Relaxed structures from a DFT study of SiMe3(NHSiMe3) adsorbed on bare cubic TaN(100), distorted

They can include metastable forms and reference structures, such as a clean host or a free molecule. Learned potentials proposed many of the starting structures, and made any amorphous part.

A slab (C6H19N49Si2Ta48), relaxed in r2SCAN+rVV10 with the first 32 atoms held:
124
Lattice="12.4087 0 0 0 12.4087 0 0 0 29" pbc="T T F"
N 0 0 5
N 3.102 0 5
N 6.204 0 5
N 9.306 0 5
Ta 1.551 1.551 5
Ta 4.653 1.551 5
Ta 7.755 1.551 5
Ta 10.858 1.551 5
N 0 3.102 5
N 3.102 3.102 5
N 6.204 3.102 5
N 9.306 3.102 5
Ta 1.551 4.653 5
Ta 4.653 4.653 5
Ta 7.755 4.653 5
Ta 10.858 4.653 5
N 0 6.204 5
N 3.102 6.204 5
N 6.204 6.204 5
N 9.306 6.204 5
Ta 1.551 7.755 5
Ta 4.653 7.755 5
Ta 7.755 7.755 5
Ta 10.858 7.755 5
N 0 9.306 5
N 3.102 9.306 5
N 6.204 9.306 5
N 9.306 9.306 5
Ta 1.551 10.858 5
Ta 4.653 10.858 5
Ta 7.755 10.858 5
Ta 10.858 10.858 5
N 4.629 1.337 7.089
N 1.64 1.73 7.102
N 7.82 1.655 7.125
Ta 3.327 3.077 7.148
Ta 9.473 3.104 7.105
N 1.599 4.477 7.109
N 4.609 4.818 7.113
N 10.852 4.838 7.142
Ta 2.881 6.213 7.149
Ta 9.14 6.184 7.104
N 4.568 7.561 7.104
N 10.783 7.637 7.128
N 7.786 7.932 7.129
N 1.601 7.95 7.104
Ta 9.395 9.422 7.136
N 1.547 10.659 7.066
N 7.635 10.689 7.071
N 4.67 11.046 7.102
N 10.964 11.022 7.123
Ta 0.183 0.016 7.204
N 10.833 1.363 7.151
Ta 6.093 3.069 7.213
Ta 12.338 3.103 7.213
N 7.766 4.454 7.159
Ta 0.127 6.23 7.197
Ta 6.281 6.19 7.216
Ta 3.307 9.339 7.181
Ta 6.014 9.286 7.207
Ta 9.215 12.293 7.161
Ta 2.918 12.368 7.177
Ta 12.323 9.293 7.263
Ta 6.303 12.394 7.315
Ta 7.698 1.5 9.226
Ta 4.75 1.592 9.201
Ta 1.429 1.671 9.218
Ta 11.004 1.669 9.246
Ta 10.986 4.529 9.24
Ta 1.431 4.571 9.228
Ta 4.777 4.737 9.232
Ta 4.77 7.636 9.223
Ta 7.612 7.619 9.229
Ta 1.433 7.788 9.218
Ta 10.953 7.858 9.229
Ta 1.47 10.82 9.213
Ta 10.975 10.751 9.232
Ta 7.728 10.949 9.219
Ta 7.625 4.768 9.255
N 9.287 6.198 9.34
Ta 4.783 10.915 9.321
N 3.089 0.029 9.357
N 9.366 0.04 9.374
N 3.142 3.129 9.383
N 9.324 3.107 9.355
N 3.058 6.185 9.365
N 3.139 9.27 9.375
N 9.296 9.283 9.352
N 12.386 0.019 9.521
N 6.235 9.274 9.503
N 6.257 3.114 9.602
N 12.36 6.2 9.55
N 6.204 0.076 9.71
N 0.018 9.285 9.809
N 0.023 3.11 9.967
N 6.19 6.2 9.967
H 7.942 9.769 11.334
H 8.124 11.602 11.327
H 1.204 11.702 11.327
H 1.941 10.024 11.394
H 4.452 9.816 11.758
N 4.708 10.809 11.797
H 4.376 1.385 11.885
C 7.842 10.7 11.9
C 1.741 10.959 11.936
H 2.619 1.516 11.955
C 3.49 1.089 12.459
Si 3.334 11.641 12.624
H 8.637 10.649 12.654
H 1.026 10.678 12.714
H 6.521 0.927 12.829
Si 6.217 10.892 12.789
H 3.574 1.572 13.436
H 6.176 8.52 13.429
C 6.379 0.16 13.596
C 6.164 9.462 13.988
H 7.296 0.135 14.194
H 5.571 0.479 14.25
C 3.235 11.2 14.445
H 5.293 9.452 14.641
H 7.057 9.47 14.618
H 3.037 10.134 14.585
H 2.37 11.739 14.847
H 4.097 11.469 15.053

A slab (C6H19N49Si2Ta48), relaxed in r2SCAN+rVV10 with the first 32 atoms held:
124
Lattice="12.4087 0 0 0 12.4087 0 0 0 29" pbc="T T F"
N 0 0 5
N 3.102 0 5
N 6.204 0 5
N 9.306 0 5
Ta 1.551 1.551 5
Ta 4.653 1.551 5
Ta 7.755 1.551 5
Ta 10.858 1.551 5
N 0 3.102 5
N 3.102 3.102 5
N 6.204 3.102 5
N 9.306 3.102 5
Ta 1.551 4.653 5
Ta 4.653 4.653 5
Ta 7.755 4.653 5
Ta 10.858 4.653 5
N 0 6.204 5
N 3.102 6.204 5
N 6.204 6.204 5
N 9.306 6.204 5
Ta 1.551 7.755 5
Ta 4.653 7.755 5
Ta 7.755 7.755 5
Ta 10.858 7.755 5
N 0 9.306 5
N 3.102 9.306 5
N 6.204 9.306 5
N 9.306 9.306 5
Ta 1.551 10.858 5
Ta 4.653 10.858 5
Ta 7.755 10.858 5
Ta 10.858 10.858 5
Ta 9.179 0.065 7.127
N 4.668 1.36 7.067
N 10.925 1.366 7.073
N 1.511 1.748 7.091
N 7.695 1.733 7.126
Ta 9.427 3.035 7.148
N 1.565 4.441 7.109
N 7.778 4.478 7.146
N 4.565 4.819 7.114
N 10.792 4.804 7.119
Ta 2.883 6.182 7.146
Ta 9.129 6.218 7.107
N 4.601 7.577 7.106
N 10.85 7.564 7.149
N 1.607 7.93 7.112
N 7.751 7.943 7.141
Ta 9.473 9.282 7.109
N 1.639 10.686 7.099
N 7.815 10.705 7.128
N 10.828 11.024 7.134
N 4.611 11.065 7.097
Ta 2.911 0.056 7.191
Ta 3.273 3.057 7.18
Ta 6.034 3.121 7.208
Ta 0.114 6.186 7.21
Ta 6.27 6.204 7.215
Ta 3.327 9.322 7.151
Ta 6.074 9.326 7.193
Ta 12.337 9.297 7.211
Ta 0.17 12.396 7.241
Ta 6.31 12.405 7.242
Ta 12.277 3.095 7.281
Ta 4.732 1.535 9.214
Ta 7.631 1.453 9.227
Ta 10.889 1.661 9.211
Ta 10.941 4.612 9.208
Ta 1.466 4.726 9.217
Ta 4.78 4.773 9.229
Ta 7.617 4.779 9.246
Ta 7.625 7.646 9.239
Ta 4.769 7.676 9.227
Ta 1.427 7.826 9.235
Ta 10.983 7.853 9.248
Ta 1.426 10.749 9.216
Ta 10.994 10.717 9.239
Ta 4.757 10.903 9.204
Ta 7.65 10.958 9.226
Ta 1.456 1.485 9.306
N 3.111 3.143 9.348
N 9.318 9.298 9.342
N 9.297 12.396 9.348
N 9.259 3.147 9.353
N 3.068 6.237 9.397
N 9.292 6.216 9.354
N 3.137 9.292 9.358
N 3.083 12.362 9.408
N 6.231 3.128 9.532
N 12.339 12.363 9.536
N 0.071 3.141 9.619
N 12.362 6.217 9.632
N 6.24 9.309 9.555
N 6.187 12.389 9.803
N 6.189 6.221 9.965
N 0.014 9.298 9.969
H 10.52 0.717 11.294
H 4.153 2.478 11.262
H 10.703 2.551 11.327
H 5.118 0.931 11.478
H 1.67 2.568 11.725
N 1.49 1.56 11.8
C 10.779 1.607 11.886
C 4.447 1.666 11.946
H 2.052 11.017 11.929
H 3.811 11.034 11.994
C 2.909 11.395 12.497
Si 2.919 0.851 12.643
H 9.967 1.681 12.617
H 5.054 2.154 12.712
Si 12.397 1.423 12.79
H 12.218 11.373 12.777
H 12.379 3.783 13.468
H 2.87 10.922 13.481
C 12.296 12.135 13.559
C 12.393 2.834 14.016
H 11.369 12.094 14.138
H 0.703 11.855 14.224
C 2.98 1.292 14.466
H 3.071 2.37 14.616
H 11.48 2.8 14.616
H 0.833 2.855 14.696
H 3.894 0.836 14.86
H 2.149 0.93 15.071

A slab (C6H19N49Si2Ta48), relaxed in r2SCAN+rVV10 with the first 32 atoms held:
124
Lattice="12.4087 0 0 0 12.4087 0 0 0 29" pbc="T T F"
N 0 0 5
N 3.102 0 5
N 6.204 0 5
N 9.306 0 5
Ta 1.551 1.551 5
Ta 4.653 1.551 5
Ta 7.755 1.551 5
Ta 10.858 1.551 5
N 0 3.102 5
N 3.102 3.102 5
N 6.204 3.102 5
N 9.306 3.102 5
Ta 1.551 4.653 5
Ta 4.653 4.653 5
Ta 7.755 4.653 5
Ta 10.858 4.653 5
N 0 6.204 5
N 3.102 6.204 5
N 6.204 6.204 5
N 9.306 6.204 5
Ta 1.551 7.755 5
Ta 4.653 7.755 5
Ta 7.755 7.755 5
Ta 10.858 7.755 5
N 0 9.306 5
N 3.102 9.306 5
N 6.204 9.306 5
N 9.306 9.306 5
Ta 1.551 10.858 5
Ta 4.653 10.858 5
Ta 7.755 10.858 5
Ta 10.858 10.858 5
Ta 9.168 0.001 7.116
N 4.62 1.353 7.081
N 10.85 1.382 7.145
N 1.598 1.734 7.093
N 7.751 1.719 7.126
Ta 9.437 3.099 7.113
N 1.597 4.465 7.095
N 7.748 4.481 7.145
N 4.615 4.838 7.122
N 10.85 4.817 7.148
Ta 9.165 6.193 7.119
N 4.601 7.569 7.086
N 10.849 7.579 7.147
N 1.606 7.947 7.096
N 7.778 7.924 7.125
Ta 9.462 9.303 7.113
N 1.606 10.672 7.108
N 7.779 10.678 7.134
N 4.614 11.046 7.105
N 10.848 11.03 7.145
Ta 2.89 0.002 7.167
Ta 3.326 3.101 7.174
Ta 6.038 3.104 7.225
Ta 12.319 3.098 7.228
Ta 0.152 6.207 7.194
Ta 2.89 6.199 7.16
Ta 6.276 6.198 7.237
Ta 3.326 9.312 7.163
Ta 6.066 9.303 7.191
Ta 12.331 9.303 7.223
Ta 0.153 12.405 7.191
Ta 6.299 12.4 7.231
Ta 7.644 1.431 9.225
Ta 4.759 1.488 9.223
Ta 1.417 1.615 9.217
Ta 10.98 1.657 9.243
Ta 1.416 4.545 9.207
Ta 10.982 4.523 9.247
Ta 7.628 4.788 9.241
Ta 4.801 7.696 9.214
Ta 7.656 7.655 9.232
Ta 1.44 7.831 9.221
Ta 10.998 7.871 9.249
Ta 10.993 10.729 9.245
Ta 1.428 10.76 9.229
Ta 4.782 10.939 9.223
Ta 7.646 10.97 9.233
N 9.31 3.101 9.346
Ta 4.767 4.771 9.336
N 3.074 6.208 9.315
N 9.306 0.002 9.353
N 3.117 3.108 9.352
N 9.305 6.203 9.353
N 3.146 9.307 9.359
N 9.327 9.303 9.351
N 3.063 12.398 9.362
N 6.249 3.105 9.522
N 12.373 6.191 9.528
N 6.25 9.319 9.547
N 12.376 12.398 9.542
N 0.017 3.087 9.938
N 6.21 12.397 9.892
N 6.235 6.286 9.974
N 0.022 9.302 9.954
H 3.958 2.227 11.346
H 1.53 6.655 11.42
H 2.924 7.776 11.643
H 5.462 1.271 11.717
H 7.783 2.996 11.798
H 5.315 5.686 11.801
H 7.555 4.748 11.924
N 4.631 4.931 11.947
C 4.717 1.974 12.105
C 2.29 7.021 12.119
H 1.663 3.799 12.213
C 7.343 3.785 12.411
Si 5.503 3.563 12.719
H 4.177 1.444 12.894
Si 3.248 5.593 12.88
H 1.755 7.519 12.934
C 2.052 4.191 13.16
H 7.881 3.804 13.362
H 2.484 3.35 13.705
H 1.19 4.549 13.731
H 4.668 7.072 14.264
C 3.869 6.355 14.478
C 5.391 3.457 14.589
H 5.922 2.534 14.85
H 3.054 6.917 14.939
H 4.383 3.373 14.997
H 5.907 4.276 15.092
H 4.242 5.649 15.214

A slab (C6H19N49Si2Ta48), relaxed in r2SCAN+rVV10 with the first 32 atoms held:
124
Lattice="12.4087 0 0 0 12.4087 0 0 0 29" pbc="T T F"
N 0 0 5
N 3.102 0 5
N 6.204 0 5
N 9.306 0 5
Ta 1.551 1.551 5
Ta 4.653 1.551 5
Ta 7.755 1.551 5
Ta 10.858 1.551 5
N 0 3.102 5
N 3.102 3.102 5
N 6.204 3.102 5
N 9.306 3.102 5
Ta 1.551 4.653 5
Ta 4.653 4.653 5
Ta 7.755 4.653 5
Ta 10.858 4.653 5
N 0 6.204 5
N 3.102 6.204 5
N 6.204 6.204 5
N 9.306 6.204 5
Ta 1.551 7.755 5
Ta 4.653 7.755 5
Ta 7.755 7.755 5
Ta 10.858 7.755 5
N 0 9.306 5
N 3.102 9.306 5
N 6.204 9.306 5
N 9.306 9.306 5
Ta 1.551 10.858 5
Ta 4.653 10.858 5
Ta 7.755 10.858 5
Ta 10.858 10.858 5
Ta 9.154 0.007 7.11
N 4.616 1.363 7.081
N 10.845 1.382 7.137
N 1.596 1.738 7.094
N 7.751 1.725 7.142
Ta 9.441 3.105 7.119
N 1.596 4.469 7.103
N 7.756 4.482 7.138
N 4.645 4.849 7.105
N 10.848 4.822 7.137
Ta 9.163 6.203 7.122
N 4.648 7.547 7.067
N 10.855 7.576 7.144
N 1.609 7.929 7.1
N 7.752 7.923 7.117
Ta 9.453 9.29 7.116
N 1.609 10.669 7.108
N 7.778 10.679 7.134
N 4.597 11.045 7.103
N 10.836 11.021 7.138
Ta 2.882 0.004 7.161
Ta 3.321 3.117 7.17
Ta 12.319 3.102 7.224
Ta 0.154 6.203 7.184
Ta 2.91 6.193 7.172
Ta 3.323 9.286 7.16
Ta 6.054 9.307 7.213
Ta 12.333 9.301 7.222
Ta 0.144 12.404 7.182
Ta 6.293 12.407 7.23
Ta 6.045 3.112 7.251
Ta 6.309 6.19 7.289
Ta 7.65 1.441 9.239
Ta 4.766 1.502 9.228
Ta 1.414 1.627 9.21
Ta 10.976 1.658 9.236
Ta 10.976 4.537 9.237
Ta 1.412 4.571 9.216
Ta 7.674 4.758 9.25
Ta 7.691 7.655 9.224
Ta 1.411 7.836 9.222
Ta 4.747 7.758 9.213
Ta 10.986 7.861 9.242
Ta 10.986 10.732 9.237
Ta 1.426 10.764 9.223
Ta 4.782 10.948 9.217
Ta 7.648 10.977 9.235
Ta 4.723 4.702 9.319
N 3.051 6.207 9.348
N 3.063 12.399 9.34
N 9.308 12.407 9.349
N 3.11 3.095 9.378
N 9.317 3.092 9.36
N 9.326 6.201 9.369
N 3.127 9.328 9.36
N 9.322 9.305 9.357
N 12.38 6.199 9.545
N 6.273 9.329 9.529
N 12.375 12.402 9.535
N 6.278 3.11 9.571
N 6.218 6.221 9.76
N 0.006 3.091 9.918
N 0.017 9.3 9.942
N 6.212 12.393 9.887
H 3.723 1.277 11.278
H 3.678 7.783 11.265
H 5.498 8.051 11.384
H 5.469 1.788 11.499
H 5.702 4.422 11.763
N 4.708 4.661 11.86
C 4.572 7.778 11.906
C 4.482 1.675 11.967
H 1.764 4.332 12.141
H 1.603 2.599 12.331
H 4.399 8.602 12.606
H 4.621 0.885 12.71
Si 3.95 3.287 12.739
C 2.094 3.482 12.747
Si 4.694 6.173 12.845
H 7.132 6.246 13.125
H 2.272 6.396 13.313
H 1.702 3.636 13.754
C 6.284 6.22 13.817
C 3.167 6.265 13.926
H 6.332 7.127 14.425
H 5.701 2.908 14.451
C 4.634 3.147 14.483
H 6.416 5.362 14.477
H 3.273 7.173 14.528
H 2.988 5.44 14.611
H 4.133 2.303 14.968
H 4.503 4.017 15.123

A slab (C6H19N49Si2Ta48), relaxed in r2SCAN+rVV10 with the first 32 atoms held:
124
Lattice="12.4087 0 0 0 12.4087 0 0 0 29" pbc="T T F"
N 0 0 5
N 3.102 0 5
N 6.204 0 5
N 9.306 0 5
Ta 1.551 1.551 5
Ta 4.653 1.551 5
Ta 7.755 1.551 5
Ta 10.858 1.551 5
N 0 3.102 5
N 3.102 3.102 5
N 6.204 3.102 5
N 9.306 3.102 5
Ta 1.551 4.653 5
Ta 4.653 4.653 5
Ta 7.755 4.653 5
Ta 10.858 4.653 5
N 0 6.204 5
N 3.102 6.204 5
N 6.204 6.204 5
N 9.306 6.204 5
Ta 1.551 7.755 5
Ta 4.653 7.755 5
Ta 7.755 7.755 5
Ta 10.858 7.755 5
N 0 9.306 5
N 3.102 9.306 5
N 6.204 9.306 5
N 9.306 9.306 5
Ta 1.551 10.858 5
Ta 4.653 10.858 5
Ta 7.755 10.858 5
Ta 10.858 10.858 5
N 4.592 1.376 7.112
N 10.826 1.371 7.133
N 7.769 1.723 7.143
N 1.554 1.755 7.106
Ta 9.446 3.117 7.13
N 1.535 4.441 7.075
N 7.752 4.482 7.14
N 4.612 4.826 7.099
N 10.861 4.836 7.112
Ta 9.158 6.197 7.112
N 4.596 7.561 7.106
N 10.847 7.587 7.14
N 1.614 7.933 7.1
N 7.771 7.925 7.144
Ta 9.456 9.314 7.117
N 1.607 10.675 7.103
N 7.757 10.679 7.143
N 4.598 11.048 7.105
N 10.844 11.033 7.147
Ta 9.145 12.4 7.114
Ta 0.132 0 7.207
Ta 2.886 0.017 7.15
Ta 6.28 0.001 7.223
Ta 3.289 3.109 7.164
Ta 6.05 3.095 7.189
Ta 0.153 6.205 7.232
Ta 2.892 6.17 7.168
Ta 6.285 6.205 7.227
Ta 3.325 9.303 7.157
Ta 6.059 9.303 7.187
Ta 12.328 9.313 7.219
Ta 12.267 3.102 7.267
Ta 7.622 1.433 9.243
Ta 1.462 1.521 9.207
Ta 4.776 1.468 9.227
Ta 10.949 1.625 9.221
Ta 10.932 4.54 9.229
Ta 1.496 4.676 9.216
Ta 4.78 4.733 9.218
Ta 7.613 4.769 9.24
Ta 7.617 7.64 9.243
Ta 4.765 7.669 9.223
Ta 1.429 7.857 9.216
Ta 10.977 7.888 9.236
Ta 1.427 10.795 9.224
Ta 10.977 10.754 9.245
Ta 4.763 10.945 9.225
Ta 7.62 10.971 9.243
N 3.136 3.093 9.341
N 9.29 6.208 9.344
N 9.308 9.31 9.347
N 9.287 3.086 9.351
N 3.077 6.235 9.397
N 3.131 9.313 9.352
N 3.065 12.394 9.399
N 9.289 12.401 9.356
N 6.224 3.1 9.541
N 12.353 6.228 9.534
N 6.228 9.306 9.542
N 12.363 12.402 9.601
N 0.077 3.078 9.662
N 6.18 6.205 9.938
N 0.025 9.325 9.934
N 6.181 12.404 9.941
H 1.049 5.253 11.358
H 11.484 4.682 11.507
H 9.682 4.727 11.66
H 2.757 4.791 11.722
H 11.375 7.757 11.918
C 1.731 4.792 12.097
H 9.614 7.568 12.074
C 10.629 4.59 12.194
H 1.243 7.999 12.191
H 1.407 3.771 12.298
H 2.964 7.669 12.427
H 10.658 3.574 12.592
C 10.56 7.566 12.627
C 1.988 7.659 12.922
H 10.55 8.414 13.317
Si 10.822 5.933 13.497
Si 1.586 5.954 13.572
H 2.007 8.409 13.717
N 12.393 5.851 14.225
H 8.54 5.716 14.411
H 3.817 5.517 14.536
C 9.547 5.686 14.834
C 2.791 5.462 14.906
H 2.615 4.439 15.248
H 12.371 5.708 15.226
H 9.669 4.721 15.33
H 9.61 6.469 15.593
H 2.718 6.126 15.771

A slab (C6H19N49Si2Ta48), relaxed in r2SCAN+rVV10 with the first 32 atoms held:
124
Lattice="12.4087 0 0 0 12.4087 0 0 0 29" pbc="T T F"
N 0 0 5
N 3.102 0 5
N 6.204 0 5
N 9.306 0 5
Ta 1.551 1.551 5
Ta 4.653 1.551 5
Ta 7.755 1.551 5
Ta 10.858 1.551 5
N 0 3.102 5
N 3.102 3.102 5
N 6.204 3.102 5
N 9.306 3.102 5
Ta 1.551 4.653 5
Ta 4.653 4.653 5
Ta 7.755 4.653 5
Ta 10.858 4.653 5
N 0 6.204 5
N 3.102 6.204 5
N 6.204 6.204 5
N 9.306 6.204 5
Ta 1.551 7.755 5
Ta 4.653 7.755 5
Ta 7.755 7.755 5
Ta 10.858 7.755 5
N 0 9.306 5
N 3.102 9.306 5
N 6.204 9.306 5
N 9.306 9.306 5
Ta 1.551 10.858 5
Ta 4.653 10.858 5
Ta 7.755 10.858 5
Ta 10.858 10.858 5
Ta 2.893 0.05 7.122
Ta 9.143 0 7.113
N 4.597 1.409 7.105
N 7.766 1.728 7.138
N 1.559 1.771 7.126
Ta 9.453 3.104 7.123
N 1.512 4.454 7.084
N 7.771 4.498 7.137
N 4.651 4.841 7.095
N 10.852 4.836 7.101
Ta 9.164 6.238 7.106
N 4.603 7.559 7.11
N 1.638 7.914 7.125
N 7.752 7.95 7.13
Ta 9.459 9.304 7.12
N 1.609 10.693 7.097
N 7.753 10.689 7.146
N 4.593 11.06 7.098
Ta 0.137 0.003 7.215
Ta 6.282 0.007 7.221
N 10.825 1.361 7.152
Ta 3.278 3.142 7.161
Ta 6.059 3.109 7.204
Ta 0.137 6.241 7.229
Ta 2.912 6.152 7.158
Ta 6.302 6.214 7.231
N 10.855 7.62 7.168
Ta 3.323 9.305 7.16
Ta 6.055 9.314 7.196
N 10.857 11.011 7.15
Ta 12.262 3.096 7.259
Ta 12.331 9.279 7.263
Ta 7.634 1.437 9.235
Ta 4.785 1.485 9.219
Ta 1.455 1.551 9.214
Ta 10.965 1.623 9.232
Ta 10.942 4.537 9.22
Ta 1.506 4.681 9.187
Ta 4.745 4.706 9.21
Ta 7.608 4.758 9.227
Ta 4.753 7.696 9.219
Ta 7.632 7.662 9.221
Ta 1.453 10.817 9.222
Ta 4.78 10.944 9.218
Ta 7.624 10.968 9.243
N 9.288 3.083 9.346
N 9.294 6.192 9.296
Ta 1.387 7.888 9.254
N 9.274 9.328 9.315
Ta 10.986 10.732 9.253
N 3.079 12.406 9.342
N 9.299 12.392 9.343
N 3.134 3.092 9.373
N 3.057 6.249 9.392
N 3.137 9.321 9.359
N 12.38 6.202 9.52
Ta 10.928 7.833 9.519
N 12.359 0.003 9.598
N 6.23 3.109 9.563
N 6.229 9.31 9.559
N 0.091 3.104 9.688
N 6.18 0.005 9.931
N 6.16 6.205 9.856
N 0.09 9.458 10.312
H 9.948 4.368 11.355
N 10.514 7.711 11.537
H 11.673 4.905 11.608
H 2.732 10.925 11.556
H 10.226 8.624 11.877
H 2.361 7.969 12.014
Si 0.534 9.645 12.013
H 1.417 12.021 12.036
C 10.674 4.815 12.053
H 7.647 6.143 12.102
C 1.828 11.017 12.169
H 0.795 7.183 12.327
C 1.4 8.067 12.537
H 10.878 10.891 12.614
Si 10.072 6.489 12.671
H 10.77 4.078 12.855
C 8.228 6.408 12.99
C 11.579 10.245 13.154
H 2.183 10.954 13.205
H 7.856 7.378 13.336
H 1.635 8.072 13.606
H 11.012 9.445 13.625
H 7.995 5.674 13.768
H 12.018 10.856 13.947
H 11.946 6.815 14.315
C 10.858 6.753 14.358
H 10.491 7.66 14.844
H 10.597 5.917 15.013

A slab (C6H19N49Si2Ta48), relaxed in r2SCAN+rVV10 with the first 32 atoms held:
124
Lattice="12.4087 0 0 0 12.4087 0 0 0 29" pbc="T T F"
N 0 0 5
N 3.102 0 5
N 6.204 0 5
N 9.306 0 5
Ta 1.551 1.551 5
Ta 4.653 1.551 5
Ta 7.755 1.551 5
Ta 10.858 1.551 5
N 0 3.102 5
N 3.102 3.102 5
N 6.204 3.102 5
N 9.306 3.102 5
Ta 1.551 4.653 5
Ta 4.653 4.653 5
Ta 7.755 4.653 5
Ta 10.858 4.653 5
N 0 6.204 5
N 3.102 6.204 5
N 6.204 6.204 5
N 9.306 6.204 5
Ta 1.551 7.755 5
Ta 4.653 7.755 5
Ta 7.755 7.755 5
Ta 10.858 7.755 5
N 0 9.306 5
N 3.102 9.306 5
N 6.204 9.306 5
N 9.306 9.306 5
Ta 1.551 10.858 5
Ta 4.653 10.858 5
Ta 7.755 10.858 5
Ta 10.858 10.858 5
N 4.66 1.351 7.113
N 10.843 1.381 7.141
N 1.607 1.728 7.107
N 7.776 1.735 7.11
Ta 3.315 3.092 7.136
Ta 9.476 3.123 7.104
N 1.611 4.467 7.11
N 7.776 4.493 7.12
N 4.631 4.846 7.114
N 10.867 4.835 7.136
Ta 2.897 6.205 7.145
N 4.639 7.547 7.09
N 10.874 7.573 7.141
N 1.599 7.937 7.112
N 7.753 7.907 7.056
Ta 3.303 9.307 7.148
Ta 9.469 9.277 7.116
N 1.608 10.683 7.11
N 7.772 10.662 7.122
N 10.846 11.02 7.136
N 4.653 11.051 7.121
Ta 9.155 12.404 7.13
Ta 2.914 0 7.156
Ta 12.337 3.103 7.216
Ta 0.151 6.202 7.198
Ta 9.142 6.209 7.163
Ta 6.076 9.277 7.233
Ta 12.336 9.302 7.218
Ta 0.143 12.406 7.193
Ta 6.356 0 7.27
Ta 6.089 3.124 7.258
Ta 6.36 6.194 7.258
Ta 7.7 1.44 9.233
Ta 1.457 1.625 9.219
Ta 4.721 1.599 9.204
Ta 11.025 1.656 9.237
Ta 11.003 4.545 9.236
Ta 1.455 4.577 9.224
Ta 4.772 4.649 9.214
Ta 1.455 7.838 9.228
Ta 4.709 7.793 9.191
Ta 11.009 7.85 9.24
Ta 11.001 10.739 9.236
Ta 1.448 10.776 9.224
Ta 4.716 10.836 9.209
Ta 7.672 10.942 9.227
N 9.35 3.073 9.302
N 3.081 6.203 9.329
N 9.376 6.205 9.338
Ta 7.719 7.718 9.348
N 9.341 9.315 9.327
N 9.342 12.392 9.346
N 3.076 0.003 9.352
N 3.146 3.114 9.434
Ta 7.697 4.697 9.451
N 3.134 9.307 9.459
N 6.225 9.323 9.536
N 12.403 12.402 9.546
N 6.099 -0.001 9.64
N 6.256 3.072 9.568
N 0.001 6.203 9.556
N 6.131 6.246 9.587
N 0.039 3.101 9.917
N 0.031 9.306 9.93
H 7.096 1.268 11.485
H 8.86 1.75 11.514
N 7.873 4.632 11.465
H 8.639 10.641 11.568
H 8.267 5.48 11.861
H 6.868 10.551 11.877
Si 7.895 8.239 11.957
C 7.913 1.729 12.069
H 5.022 3.236 12.136
C 7.848 10.146 12.158
H 10.367 8.263 12.32
Si 7.446 3.465 12.657
H 9.748 6.666 12.718
H 5.517 8.048 12.677
C 9.527 7.735 12.79
H 8.063 1.025 12.892
C 5.611 3.436 13.038
H 6.367 6.536 12.972
C 6.463 7.622 13.031
H 8.028 10.468 13.19
H 5.269 4.389 13.45
H 5.367 2.653 13.764
H 9.538 8.003 13.852
H 9.476 3.768 14.052
H 6.577 7.904 14.083
C 8.399 3.84 14.221
H 8.185 4.855 14.568
H 8.138 3.153 15.029

A slab (C6H19N49Si2Ta48), relaxed in rev-vdW-DF2 with the first 32 atoms held:
124
Lattice="12.4534 0 0 0 12.4534 0 0 0 29.1044" pbc="T T F"
N 0 0 5.018
N 3.113 0 5.018
N 6.226 0 5.018
N 9.339 0 5.018
Ta 1.557 1.557 5.018
Ta 4.67 1.557 5.018
Ta 7.783 1.557 5.018
Ta 10.897 1.557 5.018
N 0 3.113 5.018
N 3.113 3.113 5.018
N 6.226 3.113 5.018
N 9.339 3.113 5.018
Ta 1.557 4.67 5.018
Ta 4.67 4.67 5.018
Ta 7.783 4.67 5.018
Ta 10.897 4.67 5.018
N 0 6.226 5.018
N 3.113 6.226 5.018
N 6.226 6.226 5.018
N 9.339 6.226 5.018
Ta 1.557 7.783 5.018
Ta 4.67 7.783 5.018
Ta 7.783 7.783 5.018
Ta 10.897 7.783 5.018
N 0 9.339 5.018
N 3.113 9.339 5.018
N 6.226 9.339 5.018
N 9.339 9.339 5.018
Ta 1.557 10.897 5.018
Ta 4.67 10.897 5.018
Ta 7.783 10.897 5.018
Ta 10.897 10.897 5.018
N 4.684 1.376 7.113
N 10.914 1.368 7.104
N 7.782 1.736 7.145
N 10.859 4.837 7.146
N 7.82 10.722 7.149
N 4.652 11.072 7.146
Ta 2.958 0.024 7.189
Ta 9.182 0.012 7.176
N 1.542 1.727 7.151
Ta 3.255 3.089 7.188
Ta 9.51 3.092 7.183
N 1.572 4.498 7.165
N 7.804 4.484 7.159
N 4.637 4.833 7.159
Ta 2.952 6.233 7.161
Ta 6.335 6.218 7.249
Ta 9.167 6.224 7.171
N 4.661 7.613 7.16
N 10.877 7.606 7.156
N 1.564 7.959 7.166
N 7.796 7.957 7.154
Ta 3.27 9.339 7.166
Ta 6.121 9.344 7.249
Ta 9.513 9.335 7.163
Ta 12.334 9.343 7.247
N 1.583 10.729 7.152
N 10.881 11.076 7.152
Ta 6.359 12.447 7.245
Ta 0.137 0.006 7.295
Ta 6.1 3.116 7.26
Ta 12.328 3.108 7.265
Ta 0.1 6.224 7.254
Ta 4.732 1.625 9.249
Ta 10.926 1.604 9.247
Ta 7.691 1.524 9.252
Ta 4.76 4.674 9.265
Ta 7.707 4.726 9.268
Ta 10.983 4.727 9.259
Ta 1.468 4.776 9.286
Ta 1.472 7.732 9.278
Ta 4.759 7.824 9.271
Ta 7.707 7.768 9.268
Ta 10.982 7.782 9.274
Ta 4.76 10.821 9.253
Ta 10.977 10.831 9.262
Ta 1.478 10.919 9.258
Ta 7.702 10.911 9.263
Ta 1.46 1.462 9.37
N 3.102 3.145 9.407
N 9.336 3.149 9.402
N 3.116 6.243 9.435
N 3.122 9.33 9.429
N 9.356 9.327 9.432
N 3.125 12.432 9.428
N 9.311 12.44 9.42
N 9.325 6.241 9.456
N 6.28 3.14 9.648
N 0.039 3.151 9.579
N 6.195 12.437 9.624
N 12.374 12.406 9.646
N 6.2 6.242 9.708
N 0.033 9.328 9.686
N 6.265 9.335 9.724
N 12.424 6.246 9.79
H 10.779 2.601 11.343
H 10.632 0.745 11.377
H 5.075 0.834 11.425
H 4.268 2.501 11.392
H 1.734 2.626 11.76
N 1.521 1.615 11.865
C 10.849 1.673 11.943
C 4.512 1.601 11.994
H 2.017 11.104 12.032
H 3.78 11.056 12.188
C 2.863 11.464 12.643
Si 2.942 0.884 12.732
H 10.009 1.755 12.654
H 5.219 1.959 12.759
Si 0.011 1.549 12.879
H 12.258 11.534 13.031
H 0.046 3.962 13.416
H 2.757 11.016 13.643
C 12.343 12.353 13.764
C 0.03 3.039 14.019
H 11.405 12.366 14.343
C 3.036 1.417 14.54
H 0.702 12.11 14.459
H 3.173 2.506 14.629
H 11.559 3.06 14.619
H 0.882 3.071 14.709
H 3.94 0.943 14.958
H 2.189 1.122 15.171
